Orthorhombic FrAgS from first principles

FrAgS was built from FrCuS (Cmcm; itself a constructed crystal) by replacing Cu by Ag.

Method
r2SCAN: meta-GGA DFT (our DFT code), gave the structure
HSE06: hybrid DFT (our DFT code), at the r2SCAN geometry
PBEsol: plane-wave DFT (our DFT code), relaxed for itself
PET-MAD-S 1.6+D3(BJ): machine-learned potential, relaxed for itself

Computing times, on virtual CPUs of a shared AMD EPYC server
Method | k-points | One run
r2SCAN (our DFT code) | 5×5×5 | 63 s on 1 CPU
PBEsol (our DFT code) | 5×5×5 | 35 s on 1 CPU
rMS-RPBEl (VASP) | 5×5×5 | not given
r2SCAN+rVV10 (our DFT code) | 5×5×5 | 23 s on 1 CPU
HSE06 (our DFT code) | 3×3×3 | 52 s on 1 CPU
DD-r2SCANH (VASP) | 3×3×3 | not given
PET-MAD-S 1.6+D3(BJ) | n/a | under 1 s on 1 CPU
One run is the wall time to compute the 6-atom cell from scratch, at fixed geometry with those k-points, plus any analysis of its bands, orbitals and charges, which differs between methods. One run of DD-r2SCANH (VASP) leaves out the run for its permittivity.

The formation energy's elemental references include the S8 molecule.

Structure
Orthorhombic, Cmcm (No. 63), with a = 5.286 Å, b = 15.801 Å, c = 5.566 Å
S 4c (0, 0.1218, 1/4)
Ag 4a (0, 0, 0)
Fr 4c (0, 0.3468, 1/4)

Stability
At 0 K, r2SCAN finds no imaginary vibration at the zone centre, though PET-MAD-S 1.6+D3(BJ) finds it unstable, with imaginary vibration at the zone centre (down to 50i cm⁻¹).

Properties
Property | r2SCAN | HSE06 | PBEsol | PET-MAD-S 1.6+D3(BJ)
Band gap (eV) | 2.11 | 2.66 | 1.71 | n/a
Formation energy (eV/atom) | −0.795 | n/a | −0.645 | −0.735
Volume per atom (Å³) | 38.74 | n/a | 37.15 | 37.60
Mean static permittivity | 8.1 | n/a | 9.8 | n/a
Bulk modulus (GPa) | n/a | n/a | 16 | n/a
Harmonic-mean electron mass (m_e) | 0.580 | n/a | 0.330 | n/a

In r2SCAN the gap is direct; the valence edge is mainly S p and Ag d. The hybrid DD-r2SCANH in the program VASP disagrees on the band gap, giving 3.61 eV. rMS-RPBEl in the program VASP disagrees on the volume per atom, giving 42.56 Å³.